Relaxed crystal structures

Ag3NiNbO5 (P4mm), relaxed in r2SCAN+U:
{"group": "P4mm", "cell": {"a": 3.987, "c": 8.723}, "sites": [["Ag", "1a", 0, 0, 0], ["Ag", "2c", 0.5, 0, 0.38], ["Ni", "1b", 0.5, 0.5, 0.1148], ["Nb", "1b", 0.5, 0.5, 0.678], ["O", "1b", 0.5, 0.5, 0.8783], ["O", "2c", 0.5, 0, 0.1446], ["O", "2c", 0.5, 0, 0.6288]]}

Ag3NiNbO5 (C2/m), relaxed in r2SCAN+U:
{"group": "C2/m", "cell": {"a": 5.477, "b": 15.512, "c": 6.584, "beta": 106.43}, "sites": [["Ag", "2a", 0, 0, 0], ["Ni", "4g", 0, 0.2036, 0], ["Nb", "4g", 0, 0.3938, 0], ["Ag", "2d", 0.5, 0, 0.5], ["Ag", "4h", 0.5, 0.2005, 0.5], ["Ag", "4h", 0.5, 0.3931, 0.5], ["O", "4i", 0.4735, 0, 0.1805], ["O", "8j", 0.3822, 0.1937, 0.1687], ["O", "8j", 0.358, 0.3831, 0.1734]]}

Ag3NiNbO5 (P-1), relaxed in r2SCAN+U:
{"group": "P-1", "cell": {"a": 5.461, "b": 8.251, "c": 6.582, "alpha": 74.33, "beta": 80.17, "gamma": 70.29}, "sites": [["Ag", "1a", 0, 0, 0], ["Ag", "1h", 0.5, 0.5, 0.5], ["Ag", "2i", 0.3154, 0.8935, 0.5129], ["Ag", "2i", 0.0913, 0.3059, 0.4973], ["Ni", "2i", 0.7966, 0.4095, -0.0033], ["Nb", "2i", 0.6059, 0.7879, 0.0067], ["O", "2i", 0.3899, 0.9688, 0.1829], ["O", "2i", 0.1148, 0.3509, 0.1678], ["O", "2i", 0.5016, 0.5787, 0.1706], ["O", "2i", 0.8964, 0.7279, 0.1805], ["O", "2i", 0.6715, 0.2017, 0.1625]]}

Ag3NiNbO5 (P-1), relaxed in r2SCAN+U:
{"group": "P-1", "cell": {"a": 5.29, "b": 16.205, "c": 6.66, "alpha": 87.07, "beta": 107.62, "gamma": 86.71}, "sites": [["Nb", "2i", 0.23, 0.0589, -0.0266], ["Ni", "2i", 0.7232, 0.1505, -0.0187], ["Ni", "2i", 0.205, 0.2461, -0.0294], ["Nb", "2i", 0.6886, 0.3438, -0.0393], ["Ag", "2i", 0.144, 0.4735, -0.1552], ["Ag", "2i", 0.736, 0.0524, 0.4877], ["Ag", "2i", 0.2212, 0.151, 0.4732], ["Ag", "2i", 0.7056, 0.2376, 0.4711], ["Ag", "2i", 0.1872, 0.3292, 0.4632], ["Ag", "2i", 0.656, 0.4256, 0.4473], ["O", "2i", 0.6264, 0.0426, 0.1524], ["O", "2i", 0.8543, 0.0438, 0.8274], ["O", "2i", 0.1334, 0.1321, 0.1523], ["O", "2i", 0.323, 0.1397, 0.8046], ["O", "2i", 0.5967, 0.2363, 0.1384], ["O", "2i", 0.8148, 0.239, 0.8041], ["O", "2i", 0.0549, 0.3205, 0.1417], ["O", "2i", 0.3187, 0.3283, 0.7883], ["O", "2i", 0.5895, 0.4206, 0.1314], ["O", "2i", 0.7512, 0.4225, 0.7668]]}

Ag3NiNbO5 (P-1), relaxed in r2SCAN+U:
{"group": "P-1", "cell": {"a": 5.306, "b": 16.287, "c": 6.589, "alpha": 76.77, "beta": 81.3, "gamma": 92.77}, "sites": [["Ni", "2i", 0.257, 0.0463, 0.0015], ["Nb", "2i", 0.7716, 0.139, -0.0006], ["Ni", "2i", 0.283, 0.234, 0.0103], ["Nb", "2i", 0.81, 0.342, 0.0161], ["Ag", "2i", 0.4195, 0.4696, -0.1772], ["Ag", "1f", 0.5, 0, 0.5], ["Ag", "1g", 0, 0.5, 0.5], ["Ag", "2i", 1.0182, 0.0924, 0.499], ["Ag", "2i", 0.5261, 0.1856, 0.5048], ["Ag", "2i", 1.0441, 0.2787, 0.5056], ["Ag", "2i", 0.5539, 0.3647, 0.5281], ["O", "2i", 0.5616, 0.0339, 0.17], ["O", "2i", 0.9553, 0.0672, 0.8303], ["O", "2i", 0.0561, 0.1216, 0.1696], ["O", "2i", 0.4838, 0.1551, 0.8369], ["O", "2i", 0.5966, 0.2153, 0.1702], ["O", "2i", 0.9739, 0.2478, 0.8407], ["O", "2i", 1.0699, 0.3032, 0.1788], ["O", "2i", 0.5152, 0.3361, 0.8519], ["O", "2i", 0.6276, 0.3976, 0.2039], ["O", "2i", 0.9815, 0.4292, 0.8041]]}

Ag3NiNbO5 (P-1), relaxed in r2SCAN+U:
{"group": "P-1", "cell": {"a": 5.314, "b": 16.139, "c": 7.288, "alpha": 63.47, "beta": 104.27, "gamma": 92.87}, "sites": [["Ni", "2i", 0.2556, 0.0476, -0.0016], ["Nb", "2i", 0.7662, 0.138, 0.0059], ["Ni", "2i", 0.2882, 0.2368, 0.0025], ["Nb", "2i", 0.8131, 0.347, -0.0004], ["Ag", "2i", 0.3247, 0.4845, 0.8296], ["Ag", "2i", 0.2606, 0.0497, 0.4945], ["Ag", "2i", 0.7729, 0.1406, 0.5016], ["Ag", "2i", 0.2812, 0.237, 0.4953], ["Ag", "2i", 0.7961, 0.3246, 0.5196], ["Ag", "2i", 0.7055, 0.5697, 0.5017], ["O", "2i", 0.6463, 0.016, 0.1732], ["O", "2i", 0.8684, 0.0841, 0.8327], ["O", "2i", 0.1436, 0.1078, 0.1645], ["O", "2i", 0.4041, 0.1735, 0.829], ["O", "2i", 0.6797, 0.2, 0.1684], ["O", "2i", 0.8948, 0.2657, 0.8456], ["O", "2i", 0.1581, 0.2925, 0.1666], ["O", "2i", 0.442, 0.3534, 0.8292], ["O", "2i", 0.7232, 0.377, 0.1973], ["O", "2i", 0.8738, 0.4606, 0.7983]]}

Ag3NiNbO5 (P-1), relaxed in r2SCAN+U:
{"group": "P-1", "cell": {"a": 10.654, "b": 8.276, "c": 6.591, "alpha": 95, "beta": 105.64, "gamma": 73.35}, "sites": [["Ni", "1a", 0, 0, 0], ["Ni", "1d", 0.5, 0, 0], ["Ni", "2i", 0.4083, 0.3882, 0.0105], ["Ag", "2i", 0.91, 0.4161, 0.8335], ["Nb", "2i", 0.7888, 0.8097, -0.0179], ["Nb", "2i", 0.2976, 0.7728, 0.0068], ["Ag", "2i", 0.2577, -0.0177, 0.5152], ["Ag", "2i", 0.168, 0.3683, 0.539], ["Ag", "2i", 0.6426, 0.4131, 0.4866], ["Ag", "2i", 0.0393, 0.8177, 0.5101], ["Ag", "2i", 0.5425, 0.8089, 0.4886], ["O", "2i", 0.2086, -0.0266, 0.1776], ["O", "2i", 0.6924, 0.0155, 0.148], ["O", "2i", 0.1324, 0.3162, 0.2237], ["O", "2i", 0.6025, 0.4002, 0.1624], ["O", "2i", 0.3179, 0.5939, 0.1888], ["O", "2i", 0.7804, 0.6337, 0.1407], ["O", "2i", 0.9619, 0.8397, 0.1744], ["O", "2i", 0.488, 0.801, 0.1591], ["O", "2i", 0.401, 0.1859, 0.1796], ["O", "2i", 0.8815, 0.1968, 0.163]]}

Ag3NiNbO5 (P1), relaxed in r2SCAN+U:
{"group": "P1", "cell": {"a": 5.375, "b": 8.282, "c": 6.605, "alpha": 94.84, "beta": 106.75, "gamma": 71.95}, "sites": [["Ni", "1a", 0, 0, 0], ["Ni", "1a", 0.1884, 0.6143, 0.005], ["Ag", "1a", 0.7446, 0.3938, 0.8306], ["Nb", "1a", 0.5999, 0.8013, 0.008], ["Nb", "1a", 0.3927, 0.2231, 0.0101], ["Ag", "1a", 0.5011, 0.0092, 0.5062], ["Ag", "1a", 0.2526, 0.4143, 0.4908], ["Ag", "1a", 0.6857, 0.6234, 0.4968], ["Ag", "1a", 0.0985, 0.8084, 0.5066], ["Ag", "1a", 0.9158, 0.1822, 0.4872], ["O", "1a", 0.3984, 0.0101, 0.1675], ["O", "1a", 0.2277, 0.3975, 0.1767], ["O", "1a", 0.5669, 0.6359, 0.1729], ["O", "1a", 0.9737, 0.8074, 0.1753], ["O", "1a", 0.7714, 0.1879, 0.1579], ["O", "1a", 0.6002, 0.01, 0.8409], ["O", "1a", 0.7899, 0.6549, 0.8237], ["O", "1a", 0.3138, 0.4084, 0.8143], ["O", "1a", 0.0692, 0.1594, 0.8196], ["O", "1a", 0.2254, 0.8033, 0.8377]]}

Ag3NiNbO5 (P21), relaxed in r2SCAN+U:
{"group": "P2_1", "cell": {"a": 5.319, "b": 12.646, "c": 16.218, "beta": 93.04}, "sites": [["Ni", "2a", -0.0049, 0.0003, 1.001], ["Ni", "2a", 0.4786, 0, 0.9079], ["Ni", "2a", 0.0256, 0.0002, 0.1906], ["Ni", "2a", 0.447, 0.0002, 0.7202], ["Nb", "2a", 0.5116, -0.0007, 0.0936], ["Nb", "2a", 0.9624, 0.0014, 0.8148], ["Nb", "2a", 0.5493, 0.0046, 0.2989], ["Nb", "2a", 0.9266, 0.9912, 0.6091], ["Ag", "2a", 0.121, 0.9148, 0.4083], ["Ag", "2a", 0.3567, 0.0871, 0.5035], ["Ag", "2a", 0.2726, 0.2413, 0.6323], ["Ag", "2a", 0.7866, 0.2505, 0.7224], ["Ag", "2a", 0.3054, 0.2499, 0.8142], ["Ag", "2a", 0.8186, 0.2515, 0.9079], ["Ag", "2a", 0.3295, 0.2499, 1.0007], ["Ag", "2a", 0.8486, 0.2496, 0.0934], ["Ag", "2a", 0.3664, 0.2501, 0.1874], ["Ag", "2a", 0.8794, 0.2482, 0.2802], ["Ag", "2a", 0.3941, 0.2608, 0.3714], ["Ag", "2a", 0.8748, 0.2322, 0.4822], ["O", "2a", 0.3324, 0.0849, 0.0054], ["O", "2a", 0.1406, 0.9154, 0.9036], ["O", "2a", 0.6584, 0.915, 0.005], ["O", "2a", 0.8164, 0.0855, 0.9041], ["O", "2a", 0.8279, 0.0841, 0.0936], ["O", "2a", 0.6459, 0.9167, 0.8157], ["O", "2a", 0.1901, 0.9173, 0.0936], ["O", "2a", 0.2841, 0.0836, 0.8156], ["O", "2a", 0.3691, 0.0819, 0.1876], ["O", "2a", 0.1033, 0.9159, 0.7225], ["O", "2a", 0.6803, 0.9174, 0.1868], ["O", "2a", 0.7968, 0.083, 0.7211], ["O", "2a", 0.8458, 0.0842, 0.276], ["O", "2a", 0.6212, 0.9212, 0.6336], ["O", "2a", 0.2302, 0.9167, 0.2764], ["O", "2a", 0.2423, 0.0792, 0.6324], ["O", "2a", 0.4097, 0.0991, 0.3729], ["O", "2a", 0.065, 0.8893, 0.5419], ["O", "2a", 0.6802, 0.9015, 0.3684], ["O", "2a", 0.8, 0.0886, 0.5334]]}

Ag3NiNbO5 (P2/c), relaxed in r2SCAN+U:
{"group": "P2/c", "cell": {"a": 16.354, "b": 5.301, "c": 13.009, "beta": 103.75}, "sites": [["Ag", "2e", 0, 0.0809, 0.25], ["Ag", "2f", 0.5, 0.6161, 0.25], ["Ag", "4g", 0.0918, 0.415, 0.7505], ["Ag", "4g", 0.1852, 0.0876, 0.2482], ["Ag", "4g", 0.2764, 0.4166, 0.7476], ["Ag", "4g", 0.3645, 0.074, 0.2385], ["Ag", "4g", 0.469, 0.1674, 0.0909], ["Ni", "4g", 0.0461, 0.2485, 0.9999], ["Ni", "4g", 0.233, 0.2431, 0.9962], ["Nb", "4g", 0.1383, 0.2536, 0.4998], ["Nb", "4g", 0.3409, 0.2714, 0.4941], ["O", "4g", 0.0342, 0.0884, 0.415], ["O", "4g", 0.0664, 0.4131, 0.5848], ["O", "4g", 0.1213, 0.4269, 0.9158], ["O", "4g", 0.1544, 0.0665, 0.0822], ["O", "4g", 0.215, 0.1021, 0.4152], ["O", "4g", 0.2464, 0.4116, 0.5803], ["O", "4g", 0.3011, 0.4345, 0.9115], ["O", "4g", 0.3342, 0.0507, 0.076], ["O", "4g", 0.3976, 0.1237, 0.3995], ["O", "4g", 0.4284, 0.3975, 0.5976]]}
